Relaxed point defects in AsPd30Zn4 (C2/m)

Each is one defect in a periodic cell, named by the atoms that it adds and removes. Nearby atoms may have rearranged, and its site needn't be the most stable one. Unless it was free, the lattice is the bulk crystal's, which may come from another functional.

One interstitial C atom (As3CPd90Zn12, net moment 10.3 μB), relaxed in r2SCAN with the lattice free:
106
Lattice="0 11.8265 0 4.3673 -17.7398 -0.0594 -3.9547 0 -30.1891" pbc="T T T"
As 0.169 -5.916 -29.97
Pd -1.824 -0.003 -29.38
Pd -1.644 -7.846 -29.319
Pd -1.644 -3.986 -29.319
Pd -3.57 5.911 -28.729
Pd -3.44 2.076 -28.606
Pd -3.44 9.745 -28.606
Pd -0.82 -9.875 -27.674
Pd -0.82 -1.957 -27.674
Pd -0.775 -5.916 -27.646
Pd -2.553 -0.003 -26.727
Pd -2.561 3.962 -26.74
Pd -2.561 7.859 -26.74
Pd 0.119 -11.829 -25.966
Pd 0.114 -7.903 -25.935
Pd 0.114 -3.929 -25.935
Pd -1.627 -5.916 -25.046
Pd -1.636 -1.976 -25.049
Pd -1.636 1.97 -25.049
Zn 0.993 -13.825 -24.266
Zn 0.993 -9.834 -24.266
Zn 0.962 -5.916 -24.228
Pd -0.771 -7.893 -23.364
Pd -0.771 -3.94 -23.364
Pd -0.76 -0.003 -23.392
Pd -2.527 1.988 -22.483
Pd -2.457 5.911 -22.473
Pd -2.527 9.833 -22.483
C 0.146 -11.829 -21.568
Pd 0.159 -9.822 -21.616
Pd 0.16 -5.916 -21.646
Pd 0.159 -2.01 -21.616
Pd -1.544 -3.926 -20.656
Pd -1.544 3.921 -20.656
Pd -1.633 -0.003 -20.644
Pd 1.107 -11.829 -19.779
Pd 1.09 -7.896 -19.83
Pd 1.09 -3.936 -19.83
Pd -0.641 -5.916 -18.97
Pd -0.684 -1.995 -18.914
Pd -0.684 1.99 -18.914
Zn 1.95 -13.817 -18.126
Zn 1.95 -9.842 -18.126
Zn 1.94 -5.916 -18.11
Pd 0.19 -7.877 -17.264
Pd 0.19 -3.955 -17.264
Pd 0.17 -0.003 -17.254
Pd -1.571 -1.976 -16.372
Pd -1.571 1.97 -16.372
Pd -1.575 5.911 -16.413
Pd 1.083 -9.86 -15.578
Pd 1.084 -5.916 -15.568
Pd 1.083 -1.972 -15.578
Pd -0.644 -3.95 -14.618
Pd -0.646 -0.003 -14.604
Pd -0.644 3.945 -14.618
Pd 2.013 -11.829 -13.806
Pd 2.013 -7.889 -13.798
Pd 2.013 -3.943 -13.798
Pd 0.258 -5.916 -12.929
Pd 0.259 -1.976 -12.934
Pd 0.259 1.97 -12.934
Zn -1.503 -0.003 -12.065
Zn -1.502 3.942 -12.067
Zn -1.502 7.879 -12.067
Pd 1.101 -7.887 -11.256
Pd 1.101 -3.945 -11.256
Pd 1.103 -0.003 -11.26
Pd -0.654 -1.973 -10.393
Pd -0.654 1.968 -10.393
Pd -0.654 5.911 -10.385
Pd 2.005 -9.858 -9.575
Pd 2.005 -5.916 -9.576
Pd 2.005 -1.974 -9.575
Pd 0.277 -3.943 -8.613
Pd 0.278 -0.003 -8.614
Pd 0.277 3.938 -8.613
Pd 2.934 -15.771 -7.809
Pd 2.934 -11.829 -7.804
Pd 2.934 -7.888 -7.809
Pd 1.182 -5.916 -6.933
Pd 1.18 -1.974 -6.927
Pd 1.18 1.969 -6.927
Zn -0.585 -0.003 -6.07
Zn -0.585 3.934 -6.064
Zn -0.585 7.887 -6.064
Pd 2.005 -7.887 -5.259
Pd 2.005 -3.945 -5.259
Pd 2.027 -0.003 -5.26
Pd 0.262 -1.958 -4.372
Pd 0.262 1.953 -4.372
Pd 0.269 5.911 -4.388
Pd 2.932 -9.835 -3.583
Pd 2.934 -5.916 -3.581
Pd 2.932 -1.997 -3.583
Pd 1.169 -3.921 -2.631
Pd 1.21 -0.003 -2.648
Pd 1.169 3.916 -2.631
Pd 3.787 -11.829 -1.784
Pd 3.904 -15.882 -1.649
Pd 3.904 -7.777 -1.649
Pd 2.001 -5.916 -0.993
Pd 2.167 -2.001 -0.923
Pd 2.167 1.995 -0.923
As 0.173 3.932 -0.279
As 0.173 7.889 -0.279
